Relaxed surfaces of NbSe2 (P-3m1)

Miller indices refer to the conventional cell with roughly a = 3.5 Å, c = 6.3 Å. A slab's termination, or an adsorbate's site, needn't be the most stable one. Unless it was free, the lattice is the bulk crystal's, which may come from another functional.

A (0001) slab (2 Nb and 4 Se atoms), relaxed in r2SCAN+rVV10:
6
Lattice="3.4861 0 0 -1.7431 3.0191 0 0 0 24.3576" pbc="T T F"
Se 1.743 1.006 7.378
Nb 0 0 9.032
Se 0 2.013 10.675
Se 1.743 1.006 13.683
Nb 0 0 15.326
Se 0 2.013 16.98
